Relaxed surfaces of RhCu3 (I4/mmm)

Miller indices refer to the conventional cell with roughly a = 3.7 Å, c = 7.2 Å. A slab's termination, or an adsorbate's site, needn't be the most stable one. Unless it was free, the lattice is the bulk crystal's, which may come from another functional.

A (112) slab with H added as an adsorbate (Cu30HRh10), relaxed in r2SCAN with the first 24 atoms held:
41
Lattice="4.4272 5.2105 0 -4.4272 5.2105 0 0 0 22.7656" pbc="T T F"
Cu -0.744 1.309 5.93
Cu -0.744 3.901 5.93
Cu -0.744 6.52 5.93
Cu -0.744 9.112 5.93
Rh 1.47 2.605 5.959
Cu -2.928 5.211 5.953
Cu 1.5 5.211 5.953
Rh 1.47 7.816 5.959
Cu -0.018 2.605 8.038
Cu -2.242 3.901 8.033
Cu 2.185 3.901 8.033
Rh -0.039 5.211 8.012
Rh 4.388 5.211 8.012
Cu -2.242 6.52 8.033
Cu 2.185 6.52 8.033
Cu -0.018 7.816 8.038
Cu 0.68 1.295 10.133
Rh -1.533 2.605 10.133
Cu 0.68 3.915 10.133
Cu -1.533 5.211 10.133
Cu 2.894 5.211 10.133
Cu 0.68 6.506 10.133
Rh -1.533 7.816 10.133
Cu 0.68 9.126 10.133
Cu -0.84 1.299 12.226
Cu 1.362 2.605 12.223
Cu -0.84 3.911 12.226
Cu -0.828 6.529 12.24
Cu 1.383 7.816 12.229
Cu -0.828 9.103 12.24
Rh -3.041 5.217 12.266
Rh 1.386 5.204 12.266
Rh -0.167 2.605 14.284
Cu -2.354 3.903 14.335
Cu -0.165 5.204 14.32
Cu 4.262 5.217 14.32
Cu 2.073 6.518 14.335
Rh -0.126 7.816 14.35
Cu 2.075 3.909 14.357
Cu -2.352 6.512 14.357
H -1.566 7.816 15.294

A (112) slab with H added as an adsorbate (Cu30HRh10), relaxed in r2SCAN with the first 24 atoms held:
41
Lattice="4.4272 5.2105 0 -4.4272 5.2105 0 0 0 22.7656" pbc="T T F"
Cu -0.744 1.309 5.93
Cu -0.744 3.901 5.93
Cu -0.744 6.52 5.93
Cu -0.744 9.112 5.93
Rh 1.47 2.605 5.959
Cu -2.928 5.211 5.953
Cu 1.5 5.211 5.953
Rh 1.47 7.816 5.959
Cu -0.018 2.605 8.038
Cu -2.242 3.901 8.033
Cu 2.185 3.901 8.033
Rh -0.039 5.211 8.012
Rh 4.388 5.211 8.012
Cu -2.242 6.52 8.033
Cu 2.185 6.52 8.033
Cu -0.018 7.816 8.038
Cu 0.68 1.295 10.133
Rh -1.533 2.605 10.133
Cu 0.68 3.915 10.133
Cu -1.533 5.211 10.133
Cu 2.894 5.211 10.133
Cu 0.68 6.506 10.133
Rh -1.533 7.816 10.133
Cu 0.68 9.126 10.133
Cu -0.83 1.3 12.225
Cu 1.377 2.612 12.226
Cu -0.827 3.892 12.24
Cu -0.831 6.51 12.239
Cu 1.376 7.822 12.23
Cu -0.837 9.114 12.226
Rh -3.041 5.214 12.262
Rh 1.387 5.217 12.256
Rh -0.128 2.586 14.343
Cu 2.097 3.901 14.341
Cu 4.275 5.201 14.313
Cu -2.34 6.538 14.322
Cu 2.085 6.509 14.33
Rh -0.123 7.818 14.292
Cu -2.338 3.914 14.373
Cu -0.151 5.22 14.357
H -0.777 3.798 15.315

A (112) slab with H added as an adsorbate (Cu30HRh10), relaxed in r2SCAN with the first 24 atoms held:
41
Lattice="4.4272 5.2105 0 -4.4272 5.2105 0 0 0 22.7656" pbc="T T F"
Cu -0.744 1.309 5.93
Cu -0.744 3.901 5.93
Cu -0.744 6.52 5.93
Cu -0.744 9.112 5.93
Rh 1.47 2.605 5.959
Cu -2.928 5.211 5.953
Cu 1.5 5.211 5.953
Rh 1.47 7.816 5.959
Cu -0.018 2.605 8.038
Cu -2.242 3.901 8.033
Cu 2.185 3.901 8.033
Rh -0.039 5.211 8.012
Rh 4.388 5.211 8.012
Cu -2.242 6.52 8.033
Cu 2.185 6.52 8.033
Cu -0.018 7.816 8.038
Cu 0.68 1.295 10.133
Rh -1.533 2.605 10.133
Cu 0.68 3.915 10.133
Cu -1.533 5.211 10.133
Cu 2.894 5.211 10.133
Cu 0.68 6.506 10.133
Rh -1.533 7.816 10.133
Cu 0.68 9.126 10.133
Cu -0.826 1.297 12.215
Cu 1.377 2.613 12.24
Cu -0.825 3.898 12.245
Cu -0.828 6.514 12.245
Cu 1.374 7.824 12.224
Cu -0.838 9.11 12.233
Rh -3.037 5.216 12.256
Rh 1.398 5.218 12.25
Rh -0.121 2.595 14.341
Cu -2.338 3.905 14.344
Cu 4.268 5.209 14.301
Cu -2.329 6.515 14.334
Cu 2.094 6.54 14.317
Rh -0.122 7.823 14.3
Cu 2.099 3.911 14.378
Cu -0.148 5.233 14.359
H 0.434 3.843 15.296

A (112) slab with OH added as an adsorbate (Cu30HORh10), relaxed in r2SCAN with the first 24 atoms held:
42
Lattice="4.4272 5.2105 0 -4.4272 5.2105 0 0 0 22.7656" pbc="T T F"
Cu -0.744 1.309 5.93
Cu -0.744 3.901 5.93
Cu -0.744 6.52 5.93
Cu -0.744 9.112 5.93
Rh 1.47 2.605 5.959
Cu -2.928 5.211 5.953
Cu 1.5 5.211 5.953
Rh 1.47 7.816 5.959
Cu -0.018 2.605 8.038
Cu -2.242 3.901 8.033
Cu 2.185 3.901 8.033
Rh -0.039 5.211 8.012
Rh 4.388 5.211 8.012
Cu -2.242 6.52 8.033
Cu 2.185 6.52 8.033
Cu -0.018 7.816 8.038
Cu 0.68 1.295 10.133
Rh -1.533 2.605 10.133
Cu 0.68 3.915 10.133
Cu -1.533 5.211 10.133
Cu 2.894 5.211 10.133
Cu 0.68 6.506 10.133
Rh -1.533 7.816 10.133
Cu 0.68 9.126 10.133
Cu -0.825 1.324 12.246
Cu 1.373 2.605 12.235
Cu -0.825 3.887 12.246
Cu -0.834 6.51 12.211
Cu 1.379 7.816 12.24
Cu -0.834 9.121 12.211
Rh -3.029 5.204 12.266
Rh 1.398 5.217 12.266
Cu 2.069 3.882 14.325
Cu -0.182 5.225 14.291
Cu 4.246 5.196 14.291
Cu -2.358 6.54 14.325
Rh -0.182 7.816 14.266
Rh -0.1 2.605 14.356
Cu -2.398 4.007 14.39
Cu 2.029 6.414 14.39
O -1.81 2.605 15.675
H -1.673 2.605 16.626

A (112) slab with OH added as an adsorbate (Cu30HORh10), relaxed in r2SCAN with the first 24 atoms held:
42
Lattice="4.4272 5.2105 0 -4.4272 5.2105 0 0 0 22.7656" pbc="T T F"
Cu -0.744 1.309 5.93
Cu -0.744 3.901 5.93
Cu -0.744 6.52 5.93
Cu -0.744 9.112 5.93
Rh 1.47 2.605 5.959
Cu -2.928 5.211 5.953
Cu 1.5 5.211 5.953
Rh 1.47 7.816 5.959
Cu -0.018 2.605 8.038
Cu -2.242 3.901 8.033
Cu 2.185 3.901 8.033
Rh -0.039 5.211 8.012
Rh 4.388 5.211 8.012
Cu -2.242 6.52 8.033
Cu 2.185 6.52 8.033
Cu -0.018 7.816 8.038
Cu 0.68 1.295 10.133
Rh -1.533 2.605 10.133
Cu 0.68 3.915 10.133
Cu -1.533 5.211 10.133
Cu 2.894 5.211 10.133
Cu 0.68 6.506 10.133
Rh -1.533 7.816 10.133
Cu 0.68 9.126 10.133
Cu 1.362 2.609 12.229
Cu -0.817 3.899 12.236
Cu -0.845 6.511 12.204
Cu 1.383 7.808 12.227
Cu -0.832 9.136 12.235
Cu -0.828 1.314 12.267
Rh -3.048 5.202 12.251
Rh 1.385 5.224 12.258
Cu -2.335 3.9 14.306
Cu 2.094 3.863 14.295
Cu -0.164 5.208 14.3
Cu -2.312 6.511 14.317
Rh -0.133 7.793 14.257
Rh -0.103 2.651 14.374
Cu 4.351 5.155 14.392
Cu 2.035 6.479 14.408
O -0.867 1.208 15.733
H -0.747 1.341 16.677

A (112) slab with OH added as an adsorbate (Cu30HORh10), relaxed in r2SCAN with the first 24 atoms held:
42
Lattice="4.4272 5.2105 0 -4.4272 5.2105 0 0 0 22.7656" pbc="T T F"
Cu -0.744 1.309 5.93
Cu -0.744 3.901 5.93
Cu -0.744 6.52 5.93
Cu -0.744 9.112 5.93
Rh 1.47 2.605 5.959
Cu -2.928 5.211 5.953
Cu 1.5 5.211 5.953
Rh 1.47 7.816 5.959
Cu -0.018 2.605 8.038
Cu -2.242 3.901 8.033
Cu 2.185 3.901 8.033
Rh -0.039 5.211 8.012
Rh 4.388 5.211 8.012
Cu -2.242 6.52 8.033
Cu 2.185 6.52 8.033
Cu -0.018 7.816 8.038
Cu 0.68 1.295 10.133
Rh -1.533 2.605 10.133
Cu 0.68 3.915 10.133
Cu -1.533 5.211 10.133
Cu 2.894 5.211 10.133
Cu 0.68 6.506 10.133
Rh -1.533 7.816 10.133
Cu 0.68 9.126 10.133
Cu -0.839 1.305 12.222
Cu 1.374 2.612 12.233
Cu -0.84 3.912 12.215
Rh -3.041 5.211 12.225
Cu -0.815 6.529 12.245
Cu 1.361 7.811 12.237
Rh 1.391 5.193 12.284
Cu -0.831 9.09 12.263
Rh -0.147 2.628 14.272
Cu -2.355 3.921 14.325
Cu -0.181 5.218 14.321
Cu 4.293 5.266 14.284
Cu -2.361 6.49 14.289
Cu 2.071 6.578 14.316
Cu 2.066 4.009 14.431
Rh -0.131 7.804 14.393
O -1.254 8.65 15.942
H -1.647 7.974 16.506

A (112) slab with OH added as an adsorbate (Cu30HORh10), relaxed in r2SCAN with the first 24 atoms held:
42
Lattice="4.4272 5.2105 0 -4.4272 5.2105 0 0 0 22.7656" pbc="T T F"
Cu -0.744 1.309 5.93
Cu -0.744 3.901 5.93
Cu -0.744 6.52 5.93
Cu -0.744 9.112 5.93
Rh 1.47 2.605 5.959
Cu -2.928 5.211 5.953
Cu 1.5 5.211 5.953
Rh 1.47 7.816 5.959
Cu -0.018 2.605 8.038
Cu -2.242 3.901 8.033
Cu 2.185 3.901 8.033
Rh -0.039 5.211 8.012
Rh 4.388 5.211 8.012
Cu -2.242 6.52 8.033
Cu 2.185 6.52 8.033
Cu -0.018 7.816 8.038
Cu 0.68 1.295 10.133
Rh -1.533 2.605 10.133
Cu 0.68 3.915 10.133
Cu -1.533 5.211 10.133
Cu 2.894 5.211 10.133
Cu 0.68 6.506 10.133
Rh -1.533 7.816 10.133
Cu 0.68 9.126 10.133
Cu -0.84 1.306 12.224
Cu 1.362 2.605 12.224
Cu -0.84 3.905 12.224
Rh -3.044 5.206 12.242
Rh 1.383 5.215 12.242
Cu 1.348 7.816 12.243
Cu -0.834 6.536 12.258
Cu -0.834 9.095 12.258
Rh -0.15 2.605 14.291
Cu -2.357 3.901 14.321
Cu 2.056 3.91 14.322
Cu -0.176 5.201 14.302
Cu 4.251 5.22 14.302
Cu -2.371 6.511 14.322
Cu 2.071 6.52 14.321
Rh -0.153 7.816 14.457
O -0.419 7.816 16.379
H 0.446 7.816 16.807
